Relaxed structures: amorphous Al65Si13Hf12Sr10 oxide

A learned potential made each cell by melting and quenching, and DFT then relaxed it at 0 K.

A cell of the glass, with its volume free (Al26Hf5O63Si5Sr4), relaxed in r2SCAN+rVV10:
103
Lattice="10.8678 0 0 0 10.8678 0 0 0 10.8678" pbc="T T T"
O 8.413 2.359 0.028
Hf 1.325 5.384 0.076
O 2.889 2.03 0.249
O 0.486 3.382 0.377
O 5.236 3.545 0.442
O 6.684 0.4 0.504
O 1.305 8.957 0.713
Sr 5.896 6.208 0.82
Al 6.022 9.682 0.758
Si 0.165 10.084 0.844
O 10.288 5.878 0.898
O 3.923 7.775 0.876
O 0.818 0.719 0.996
O 7.226 8.359 0.976
Al 7.737 1.441 1.384
Al 2.411 7.969 1.715
O 8.864 4.185 1.979
O 1.917 6.155 1.986
O 10.092 9.686 2.092
Al 5.401 3.344 2.188
Si 9.61 5.578 2.33
O 5.15 9.914 2.255
Sr 3.187 0.543 2.511
O 6.801 2.388 2.532
O 8.898 1.22 2.694
O 5.937 4.932 2.695
O 8.589 6.737 2.655
Al 7.689 8.146 2.659
O 4.038 2.793 3.09
O 2.441 8.868 3.202
O 7.739 9.703 3.45
Al 9.316 10.55 3.401
O 10.617 5.632 3.635
Al 1.592 5.536 3.681
O 6.246 7.693 3.714
Al 5.928 9.509 3.74
Hf 8.374 3.008 3.788
O 10.257 3.072 4.042
O 1.652 1.024 4.217
O 1.943 3.916 4.277
O 4.02 5.537 4.442
Hf 6.114 5.675 4.492
Al 3.794 3.717 4.575
O 8.064 4.965 4.629
Al 0.885 2.532 4.661
Al 2.131 8.368 4.8
O 1.853 6.657 4.983
O 5.352 10.58 4.958
O 10.029 10.83 4.965
O 5.716 3.687 5.099
Al 9.485 5.923 5.07
O 9.443 7.56 5.48
Al 1.234 0.172 5.714
O 3.593 8.252 5.843
O 0.934 9.206 5.785
O 8.442 2.383 5.857
Al 3.662 6.451 5.923
Al 9.116 0.763 6.202
Si 6.116 0.069 6.324
O 0.44 1.761 6.306
O 3.599 3.442 6.345
O 7.678 10.638 6.302
O 5.491 6.237 6.479
O 9.639 5.03 6.611
Al 10.526 8.269 6.594
O 2.704 0.005 6.667
Al 5.339 3.158 6.792
O 5.812 1.488 7.001
Al 8.525 3.688 7.037
Al 3.667 9.543 7.078
O 5.441 9.831 7.414
O 2.982 5.854 7.456
O 0.553 6.949 7.494
O 6.872 4.01 7.571
O 1.138 3.849 7.671
Al 0.059 5.225 7.789
O 9.717 0.755 7.928
Al 2.912 4.089 7.892
Al 0.147 2.285 7.989
O 9.896 9.016 8.049
Hf 6.359 5.931 8.326
Al 2.112 7.157 8.276
O 7.29 7.643 8.44
O 9.503 3.278 8.486
O 3.173 8.56 8.47
O 4.498 3.268 8.604
Al 6.502 9.175 8.696
Si 9.407 10.321 8.855
O 7.798 10.279 9.093
O 0.958 1.596 9.344
Sr 6.648 1.794 9.371
O 10.665 5.43 9.508
O 4.914 6.479 9.472
O 2.627 4.359 9.808
O 7.779 5.325 9.974
O 2.123 6.934 10.002
Al 3.941 7.92 10.005
O 5.333 9.179 10.034
Sr 9.159 7.539 10.148
Al 3.885 3.247 10.293
O 10.084 10.126 10.342
Hf 9.278 4.083 10.587
Si 1.271 1.955 10.862

A cell of the glass, with its volume free (Al26Hf5O63Si5Sr4), relaxed in r2SCAN+rVV10:
103
Lattice="10.9244 0 0 0 10.9244 0 0 0 10.9244" pbc="T T T"
Al 3.131 9.021 0.055
Al 4.931 3.268 0.242
O 6.708 3.582 0.497
O 9.967 8.776 0.516
Si 1.305 0.462 0.65
O 0.547 3.855 0.566
O 4.282 7.887 0.706
Sr 8.132 7.153 0.833
O 5.402 10.897 0.837
Al 0.521 7.844 1.027
O 8.031 10.569 0.961
O 10.682 6.302 1.06
O 2.406 10.259 1.074
O 10.792 0.299 1.285
O 1.912 1.817 1.347
O 5.621 5.973 1.641
O 4.454 2.935 1.844
Al 9.609 10.108 1.764
Si 1.116 3.159 1.904
Al 6.768 4.596 1.943
Al 6.608 10.371 2.016
Al 5.088 7.588 2.234
O 8.247 5.413 2.314
O 6.473 8.643 2.378
O 0.756 8.546 2.555
Sr 3.728 0.6 2.742
O 2.139 3.991 2.815
O 10.826 2.702 2.881
Al 3.785 3.655 3.288
O 8.983 9.981 3.376
O 6.144 0.35 3.477
O 6.452 3.824 3.47
O 4.051 7.831 3.572
Al 8.616 5.867 3.93
Al 0.544 7.947 4.131
O 4.273 5.119 4.179
O 9.985 6.946 4.337
O 4.286 2.353 4.392
O 8.35 1.733 4.594
Hf 6.278 2.103 4.585
O 7.077 6.379 4.64
O 1.576 6.496 4.589
Al 3.36 6.591 4.603
Hf 10.228 2.691 4.701
O 9.479 4.55 4.684
Al 8.94 0.037 4.817
Al 5.97 5.027 4.763
Sr 6.127 8.663 4.99
O 10.63 0.697 5.115
Al 0.101 5.494 5.169
O 2.773 0.266 5.352
O 0.546 9.08 5.436
O 0.729 3.805 5.74
Al 1.059 10.697 5.804
O 6.405 3.798 5.937
O 4.308 6.924 6.045
O 7.9 10.122 6.056
Si 4.079 0.323 6.365
O 5.674 0.99 6.357
O 4.48 9.711 6.555
Sr 9.441 7.956 6.7
O 10.691 5.978 6.814
Al 7.225 0.343 7.327
O 8.717 1.253 7.391
O 0.862 0.244 7.505
Al 6.459 4.308 7.617
Hf 4.068 7.992 7.642
O 7.133 5.941 7.657
O 3.465 0.998 7.76
Hf 0.767 4.535 7.772
O 2.28 6.157 7.917
O 4.703 4.117 7.953
O 6.055 8.273 8.044
O 2.301 8.865 8.138
O 10.52 3.158 8.447
Al 3.83 2.624 8.454
Hf 10.241 1.252 8.596
O 2.42 3.626 8.646
O 10.825 8.273 8.594
Al 2.202 10.618 8.621
O 7.173 3.292 8.743
Si 6.956 7.12 8.744
Al 3.49 5.148 8.853
Al 1.338 7.38 8.907
O 6.622 0.199 9.118
O 8.341 7.851 9.198
O 4.145 6.8 9.275
O 9.274 10.469 9.375
O 0.486 5.702 9.557
Al 9.68 8.844 9.676
O 3.739 10.12 9.685
O 1.228 0.503 9.936
O 4.561 2.001 9.96
Al 5.079 0.286 10.089
Al 8.063 3.445 10.175
O 6.495 6.51 10.174
Al 8.029 0.377 10.277
O 8.889 1.882 10.271
O 4.136 4.727 10.554
O 9.104 4.79 10.563
O 1.725 7.97 10.642
Al 4.887 6.335 10.844
Si 10.648 5.116 10.885

A cell of the glass, with its volume free (Al26Hf5O63Si5Sr4), relaxed in r2SCAN+rVV10:
103
Lattice="10.805 0 0 0 10.805 0 0 0 10.805" pbc="T T T"
O 2.13 2.278 0.085
Al 9.235 0.643 0.171
O 5.096 6.458 0.398
O 2.511 10.117 0.491
Al 3.279 3.558 0.577
Al 6.474 7.64 0.749
O 5.79 9.291 0.749
Hf 8.743 3.648 0.798
Al 9.602 8.742 0.928
O 10.065 2.093 1.114
O 2.589 5.096 1.053
Al 3.466 6.661 1.129
O 6.856 2.322 1.212
O 8.184 7.581 1.338
O 9.931 5.321 1.376
O 9.344 10.42 1.677
O 4.019 2.882 1.95
O 2.712 7.769 2.157
Al 2.659 9.49 2.246
O 10.405 7.888 2.289
Al 9.139 6.52 2.46
O 8.122 4.042 2.606
Al 6.551 1.642 2.736
O 5.825 7.791 2.651
O 6.64 10.605 2.779
Sr 1.055 4.769 2.999
O 4.14 10.033 2.956
O 5.214 5.099 3.081
Al 8.427 10.625 3.127
Si 5.571 9.37 3.178
Si 4.544 3.641 3.266
O 1.438 9.931 3.471
O 8.149 1.485 3.622
Al 6.156 6.389 3.738
O 7.936 6.375 3.832
O 5.545 2.494 3.883
Al 8.67 3.143 3.953
O 8.804 9.18 4.005
O 10.36 3.321 4.172
O 3.221 3.89 4.187
Hf 10.771 8.526 4.164
O 10.781 6.448 4.281
O 5.95 9.127 4.748
Al 1.387 0.18 4.918
O 1.453 1.885 5.041
O 7.794 3.643 5.41
O 10.658 10.333 5.407
Al 2.719 2.973 5.533
O 6.054 6.411 5.558
Hf 7.654 8.807 5.696
Al 0.024 3.106 5.838
Hf 8.149 5.541 5.836
O 1.168 7.998 5.805
Sr 6.308 1.707 6.098
Al 0.022 6.508 6.117
O 9.221 7.436 6.078
O 7.949 10.707 6.077
O 10.03 4.814 6.296
O 2.493 10.459 6.257
O 3.828 2.057 6.436
O 3.398 5.499 6.49
Al 9.587 0.166 6.636
O 1.567 3.792 6.623
O 10.02 1.85 6.791
Al 4.766 6.516 6.795
Al 2.253 8.753 6.927
O 3.957 8.119 7.08
Si 3.461 0.68 7.192
O 4.878 10.742 7.166
Si 2.169 5.101 7.455
O 6.769 8.498 7.494
O 0.988 6.203 7.602
O 7.836 5.58 7.75
Al 5.181 9.217 7.903
O 9.455 9.715 7.94
O 6.441 2.656 8.209
Sr 8.785 3.343 8.209
O 5.267 6.044 8.455
O 1.523 9.164 8.509
O 2.764 0.893 8.615
O 2.647 4.819 8.957
Al 7.832 9.069 8.951
Al 6.926 5.919 9.161
O 6.476 10.225 9.193
Al 10.672 9.717 9.273
O 4.166 9.327 9.461
Al 4.095 5.621 9.708
O 7.23 7.533 9.824
O 0.017 0.601 9.943
O 10.458 3.722 9.947
O 8.233 1.828 10.1
Hf 6.178 2.612 10.086
Al 2.336 8.749 10.061
O 7.362 4.501 10.224
Sr 0.592 5.935 10.183
O 2.878 7.087 10.239
Al 2.946 0.794 10.335
O 4.585 3.922 10.274
O 8.911 9.668 10.279
Si 5.326 10.157 10.321
Al 0.383 2.262 10.538
O 4.75 0.884 10.565
O 0.305 8.517 10.567

A cell of the glass, with its volume free (Al26Hf4O63Si6Sr4), relaxed in r2SCAN+rVV10:
103
Lattice="10.871 0 0 0 10.871 0 0 0 10.871" pbc="T T T"
O 2.459 1.452 0.029
O 8.507 7.358 0.061
Si 0.356 5.176 0.211
Al 2.788 3.174 0.352
Al 3.678 0.426 0.862
O 10.699 1.245 1.05
O 7.747 4.749 1.078
O 4.92 1.516 1.258
Al 7.424 2.996 1.255
O 3.12 8.13 1.284
O 8.841 9.824 1.28
O 5.04 5.606 1.515
Al 8.489 8.132 1.642
O 5.638 9.648 1.559
O 0.308 5.348 1.825
Al 9.446 0.481 1.929
O 3.057 3.472 2.09
O 2.832 10.634 2.249
O 8.497 2.006 2.3
O 7.015 7.427 2.369
Al 4.637 2.715 2.465
O 6.247 3.401 2.579
Si 2.734 9.046 2.564
Hf 6.701 5.471 2.755
O 9.744 7.544 2.766
Al 10.126 5.834 3.143
Sr 2.628 5.717 3.224
O 1.311 8.701 3.227
Hf 6.068 9.052 3.374
O 8.649 4.805 3.509
O 10.16 10.768 3.527
Al 10.486 8.933 3.625
Al 8.946 3.029 3.698
O 3.884 8.626 3.731
Sr 1.646 1.613 3.85
O 7.957 9.218 3.945
O 5.797 0.087 4.016
O 4.125 2.215 4.077
O 10.633 3.1 4.052
O 5.786 5.754 4.447
O 0.359 5.789 4.502
Si 4.795 0.987 4.842
O 8.52 1.927 5.04
Al 9.671 0.452 5.163
Al 0.109 4.264 5.327
O 10.176 8.761 5.364
O 3.551 0.109 5.459
O 5.876 8.517 5.471
O 3.548 5.268 5.771
Hf 3.862 9.057 5.803
O 1.578 3.574 5.885
Hf 7.988 8.599 5.863
O 0.295 0.807 5.98
Al 5.228 5.576 6.039
O 8.311 6.603 6.013
O 5.733 1.587 6.08
O 2.158 8.236 6.212
Al 7.488 1.28 6.301
O 8.412 10.648 6.261
Al 0.446 8.205 6.583
O 9.85 4.48 6.688
Si 2.7 4.289 6.79
O 5.987 4.263 7.119
Si 9.287 5.95 7.121
O 3.587 3.067 7.342
Al 5.237 2.666 7.451
O 5.536 6.696 7.472
O 10.476 6.969 7.507
Al 0.789 0.407 7.57
O 4.752 9.574 7.658
O 0.331 9.502 7.841
O 7.525 1.979 7.887
O 7.558 8.587 7.857
O 2.127 5.229 7.963
Al 5.894 8.317 8.188
O 2.419 10.827 8.217
Al 6.551 5.471 8.257
O 8.293 5.612 8.463
Al 4.099 0.026 8.663
O 5.145 1.435 8.758
Sr 9.588 3.092 8.825
O 0.142 1.221 8.974
O 2.692 8.061 9.144
Al 1.625 9.402 9.07
Al 2.224 6.3 9.276
Al 6.831 1.371 9.405
Sr 9.255 9.269 9.612
O 5.535 8.201 9.945
O 7.066 10.594 9.854
O 6.296 5.417 9.971
O 3.755 6.229 10.244
O 4.15 10.225 10.348
O 9.79 4.823 10.427
O 0.907 6.515 10.362
O 7.541 2.476 10.493
O 4.296 3.748 10.502
Al 8.237 5.683 10.53
O 0.893 9.932 10.505
Al 0.806 0.81 10.604
Al 3.826 8.028 10.558
O 1.37 3.981 10.656
Si 4.882 5.194 10.837
Al 5.929 9.727 10.78

A cell of the glass, with its volume free (Al26Hf5O63Si5Sr4), relaxed in r2SCAN+rVV10:
103
Lattice="10.7506 0 0 0 10.7506 0 0 0 10.7506" pbc="T T T"
Sr 1.08 10.526 0.11
O 8.721 10.722 0.284
O 3.432 0.492 0.424
O 10.326 4.356 0.451
O 8.104 6.08 0.512
Hf 10.258 6.423 0.559
Al 7.275 0.5 1.161
Al 9.094 9.124 1.157
O 10.468 2.029 1.404
Sr 3.282 6.761 1.432
O 4.548 4.202 1.704
O 7.26 9.505 1.651
O 9.33 7.541 2.008
O 4.596 9.473 2.025
O 0.715 5.825 2.12
Al 3.658 0.234 2.158
O 6.135 7.236 2.264
O 10.287 10.03 2.263
O 7.744 1.528 2.439
Al 7.84 6.52 2.385
O 2.268 3.359 2.545
Hf 0.393 3.804 2.452
Si 6.001 8.842 2.457
O 1.634 8.072 2.847
O 2.112 0.029 2.887
O 4.315 1.703 2.857
Si 3.873 3.273 2.866
Hf 9.52 1.043 3.015
Al 0.949 9.553 3.33
O 8.402 5.07 3.398
Al 1.288 6.54 3.718
O 0.016 2.317 3.914
O 2.915 5.975 3.862
O 6.257 9.221 4.007
O 8.116 7.402 4.123
O 0.078 4.908 4.289
O 4.267 3.847 4.366
Al 9.438 6.274 4.556
O 8.693 10.711 4.617
O 6.171 5.685 4.729
Al 6.499 7.463 4.841
Al 4.326 5.756 4.863
Al 7.511 4.456 4.959
O 0.181 7.209 5.013
O 4.662 7.529 5.037
O 0.507 9.941 5.008
Al 7.166 10.046 5.257
Sr 2.385 1.041 5.378
O 8.672 3 5.425
Hf 0.017 3.412 5.728
O 6.316 0.71 5.837
O 6.435 3.419 5.982
Al 9.833 10.659 6.009
O 1.887 3.327 6.059
Al 4.711 3.559 6.076
O 8.621 5.618 6.06
Al 3.965 8.576 6.164
Al 7.488 1.992 6.322
Al 0.571 8.424 6.27
O 6.888 8.553 6.287
O 0.094 1.361 6.517
O 4.142 10.287 6.496
O 2.295 8.698 6.583
O 4.367 5.191 6.707
O 9.719 9.068 6.815
O 4.11 2.224 6.938
O 8.532 0.686 7.061
Al 5.136 0.863 7.205
O 10.537 4.578 7.476
Si 9.147 5.369 7.598
O 4.643 8.143 7.806
Al 6.469 8.183 7.959
O 6.655 1.803 8.138
O 2.63 6.393 8.107
O 0.462 7.787 8.095
Al 3.175 9.798 8.142
O 2.044 0.349 8.194
Al 0.496 1.025 8.195
Al 4.414 6.264 8.284
Sr 2.316 3.883 8.365
O 8.028 4.458 8.377
O 8.968 6.649 8.627
Al 9.611 8.51 8.611
O 6.254 6.579 8.68
O 4.618 0.121 8.827
O 7.695 9.132 8.818
O 10.146 10.552 8.892
Hf 8.197 0.346 9.039
Si 1.756 7.391 9.001
Al 7.238 3.1 9.165
O 0.584 2.271 9.418
O 2.536 8.757 9.482
Al 7.418 5.717 9.692
O 8.595 2.263 9.849
O 4.241 2.636 9.934
O 4.116 5.452 9.897
Si 4.564 1.066 10.177
O 6.488 4.204 10.25
O 1.297 6.645 10.371
O 9.911 8.392 10.457
Al 10.123 2.746 10.57
O 6.11 0.929 10.728
Al 4.815 4.107 10.73

A cell of the glass, with its volume free (Al26Hf5O63Si5Sr4), relaxed in r2SCAN+rVV10:
103
Lattice="10.666 0 0 0 10.666 0 0 0 10.666" pbc="T T T"
Al 9.181 1.789 0.009
O 0.298 1.027 0.089
Al 3.314 6.733 0.133
O 9.604 8.411 0.16
O 5.309 0.527 0.523
O 2.851 2.514 0.467
O 10.572 6.23 0.585
Hf 5.932 2.518 0.902
O 5.021 6.819 0.906
Al 8.401 9.379 0.945
Sr 0.771 4.141 1.028
O 4.047 9.168 1.063
O 6.788 8.782 1.218
O 6.164 4.506 1.403
O 2.275 7.206 1.537
O 9.574 2.001 1.765
Al 5.537 9.867 1.912
Al 0.466 7.16 2.015
Hf 0.274 0.322 2.133
Al 3.064 2.032 2.15
Si 5.298 5.736 2.062
O 2.324 0.424 2.175
O 0.732 9.008 2.213
O 9.012 10.117 2.436
O 4.719 2.287 2.527
O 9.175 4.529 2.504
Hf 2.764 8.897 2.639
O 7.159 2.768 2.842
O 3.951 5.301 2.771
Al 7.431 4.621 2.859
O 2.097 3.142 3.039
O 6.438 0.294 3.14
O 9.616 7.178 3.13
O 0.924 5.713 3.178
O 6.452 6.104 3.181
O 4.681 9.286 3.446
Hf 9.123 2.609 3.663
Al 2.608 5.683 3.791
Al 7.931 10.337 3.832
O 0.243 1.336 3.912
Al 5.856 1.937 3.872
Al 9.938 5.363 3.956
O 2.72 7.419 4.248
Al 1.27 2.72 4.467
O 8.121 4.355 4.617
Si 9.469 7.898 4.593
O 2.425 9.842 4.591
O 10.564 3.777 4.668
O 8.077 8.775 4.693
O 8.392 1.073 4.778
O 4.345 1.345 4.827
Al 4.097 10.276 4.833
O 0.046 8.815 5.037
Sr 5.788 7.484 5.088
O 5.939 3.171 5.295
O 3.008 4.752 5.313
O 9.539 6.496 5.474
Al 1.762 8.386 5.55
O 2.025 2.348 6.038
Hf 4.129 2.951 6.128
O 5.169 9.708 6.094
Sr 10.445 0.242 6.152
Al 7.318 4.236 6.183
O 1.233 6.876 6.441
O 6.27 5.542 6.612
Al 2.501 5.67 6.79
O 3.868 6.905 7.023
Al 10.398 6.043 7.148
O 2.209 9.186 7.115
O 10.198 2.376 7.326
O 9.067 4.77 7.27
Al 1.149 3.047 7.429
O 1.085 4.764 7.486
Al 5.398 10.619 7.533
O 4.964 1.704 7.554
O 7.537 3.024 7.669
O 3.883 4.395 7.789
Al 5.074 5.82 7.819
Al 3.467 8.36 8.04
O 9.365 9.987 8.031
Si 9.134 3.374 8.093
O 6.929 0.432 8.323
O 10.032 6.85 8.721
O 4.651 9.564 8.706
Al 6.391 2.166 8.751
O 2.104 2.614 8.817
Si 8.066 10.036 8.949
O 5.42 6.707 9.19
Sr 0.717 9.035 9.204
O 7.285 8.703 9.311
O 2.768 7.761 9.506
O 9.64 3.227 9.631
Al 3.449 3.672 9.563
O 5.131 3.047 9.762
O 2.551 10.615 9.79
Al 1.879 1.444 10.121
O 7.444 2.257 10.311
Si 9.438 6.86 10.254
Al 4.115 10.148 10.298
O 8.526 0.065 10.418
O 2.928 5.073 10.415
Al 6.508 7.422 10.36
O 7.937 6.381 10.546
